Relaxed structures from a DFT study of the gas-phase ligand exchange MoO2Br2 + Si2H6 → MoH(O)2Br + SiH3SiH2Br

They can include metastable forms and fragments. Learned potentials proposed many of the starting structures.

The products' complex (2 Br, 6 H, 1 Mo, 2 O and 2 Si atoms, singlet), relaxed in ωB97X-D3(BJ):
13
pbc="F F F"
Mo 1.957 -0.416 1.147
Br -0.968 -0.922 1.691
Br 1.507 1.428 2.638
O 3.613 -0.485 1.07
O 1.41 -0.238 -0.423
Si -1.055 1.316 -1.263
H -0.238 1.253 -2.499
H -0.356 2.065 -0.193
H -2.348 1.987 -1.567
Si -1.516 -0.84 -0.503
H 1.716 -2.044 1.563
H -2.961 -1.175 -0.505
H -0.759 -1.928 -1.157
